Relaxed crystal structures

Zn4TeSe2S (I-42m), relaxed in HSE06+D3:
{"group": "I-42m", "cell": {"a": 5.661, "c": 11.29}, "sites": [["Zn", "8i", 0.2301, 0.2301, 0.3736], ["Te", "2a", 0, 0, 0], ["Se", "4d", 0, 0.5, 0.25], ["S", "2b", 0, 0, 0.5]]}

Cu2ZnSiTeSe3 (Cm), relaxed in HSE06+D3:
{"group": "Cm", "cell": {"a": 7.924, "b": 7.822, "c": 6.823, "beta": 124.85}, "sites": [["Cu", "4b", 0, 0.2337, 0], ["Zn", "2a", 0.4936, 0, 0.4779], ["Si", "2a", 0.9774, 0, 0.4795], ["Te", "2a", 0.3584, 0, 0.7469], ["Se", "2a", 0.8701, 0, 0.7258], ["Se", "4b", 0.3652, 0.2647, 0.2356]]}

Cu2ZnSiTeSe3 (P1), relaxed in HSE06+D3:
{"group": "P1", "cell": {"a": 5.61, "b": 5.627, "c": 6.747, "alpha": 65.85, "beta": 65.69, "gamma": 89.62}, "sites": [["Cu", "1a", 0, 0, 0], ["Cu", "1a", 0.7293, 0.2603, 0.5266], ["Zn", "1a", 0.261, 0.7351, 0.5215], ["Si", "1a", 0.517, 0.5164, 0.0058], ["Te", "1a", 0.13, 0.1418, 0.2604], ["Se", "1a", 0.6342, 0.6262, 0.2477], ["Se", "1a", 0.3917, 0.8663, 0.7693], ["Se", "1a", 0.8623, 0.386, 0.7688]]}

Cd4TeSe2S (I-42m), relaxed in HSE06+D3:
{"group": "I-42m", "cell": {"a": 6.094, "c": 12.137}, "sites": [["Cd", "8i", 0.232, 0.232, 0.6265], ["Te", "2a", 0, 0, 0], ["Se", "4d", 0, 0.5, 0.25], ["S", "2b", 0, 0, 0.5]]}

Ag2HgSnTe2Se2 (C2), relaxed in HSE06+D3:
{"group": "C2", "cell": {"a": 13.829, "b": 6.127, "c": 6.116, "beta": 115.38}, "sites": [["Ag", "4c", 0.2493, 0, 0.2864], ["Hg", "2a", 0, 0.5451, 0], ["Sn", "2b", 0, 0.0497, 0.5], ["Te", "4c", 0.1351, 0.7826, 0.8627], ["Se", "4c", 0.1184, 0.2677, 0.3591]]}

Ag2HgSnTe2Se2 (P1), relaxed in HSE06+D3:
{"group": "P1", "cell": {"a": 6.226, "b": 6.21, "c": 7.494, "alpha": 66.3, "beta": 64.99, "gamma": 89.91}, "sites": [["Ag", "1a", 0, 0, 0], ["Ag", "1a", 0.7675, 0.3106, 0.4988], ["Hg", "1a", 0.2556, 0.7602, 0.5019], ["Sn", "1a", 0.5315, 0.5115, 0], ["Te", "1a", 0.1303, 0.1503, 0.2484], ["Te", "1a", 0.413, 0.8971, 0.7425], ["Se", "1a", 0.6309, 0.6379, 0.2444], ["Se", "1a", 0.8878, 0.3872, 0.7625]]}

Zn4TeSe2S (I-4), relaxed in HSE06+D3:
{"group": "I-4", "cell": {"a": 5.664, "c": 11.294}, "sites": [["Zn", "8g", 0.2701, 0.2532, 0.1329], ["Te", "2a", 0, 0, 0], ["Se", "2b", 0, 0, 0.5], ["Se", "2c", 0, 0.5, 0.25], ["S", "2d", 0, 0.5, 0.75]]}
